Relaxed structures: I41/amd Sn(100) on Pm-3m NiAl(110)

5 cells of Sn(100) on 8 of NiAl(110), with [010] along [001]; the film is strained by +1.5% and −2.1% in the plane and +0.6% along its normal. The learned potential PET-MAD placed the film on the substrate, for up to three pairs of terminations. DFT then relaxed up to 6 Å on each side of the interface, with the rest of the substrate held and the rest of the film rigid, and the same atoms of each slab alone.

The strained slab of I41/amd Sn(100) alone (Sn40), relaxed in r2SCAN+rVV10:
40
Lattice="5.7145 0 0 0 16.163 0 0 0 22.4" pbc="T T F"
Sn 2.844 0.263 6.792
Sn 5.701 2.145 6.786
Sn 2.844 3.496 6.792
Sn 5.7 5.378 6.786
Sn 2.843 6.728 6.792
Sn 5.701 8.61 6.786
Sn 2.843 9.961 6.792
Sn 5.701 11.843 6.786
Sn 2.844 13.194 6.793
Sn 5.701 15.075 6.786
Sn 2.844 0.227 9.71
Sn 5.701 2.183 9.706
Sn 2.844 3.459 9.71
Sn 5.701 5.415 9.706
Sn 2.844 6.692 9.71
Sn 5.701 8.648 9.706
Sn 2.844 9.925 9.71
Sn 5.701 11.88 9.706
Sn 2.844 13.157 9.71
Sn 5.701 15.113 9.706
Sn 2.846 0.635 12.674
Sn 5.705 1.763 12.671
Sn 2.846 3.868 12.674
Sn 5.705 4.995 12.671
Sn 2.846 7.101 12.674
Sn 5.705 8.228 12.671
Sn 2.846 10.333 12.674
Sn 5.705 11.461 12.671
Sn 2.846 13.566 12.674
Sn 5.705 14.693 12.671
Sn 2.848 0.265 15.632
Sn 5.702 2.179 15.628
Sn 2.848 3.498 15.632
Sn 5.702 5.412 15.628
Sn 2.848 6.73 15.632
Sn 5.702 8.644 15.628
Sn 2.848 9.963 15.632
Sn 5.702 11.877 15.628
Sn 2.848 13.195 15.632
Sn 5.702 15.11 15.628
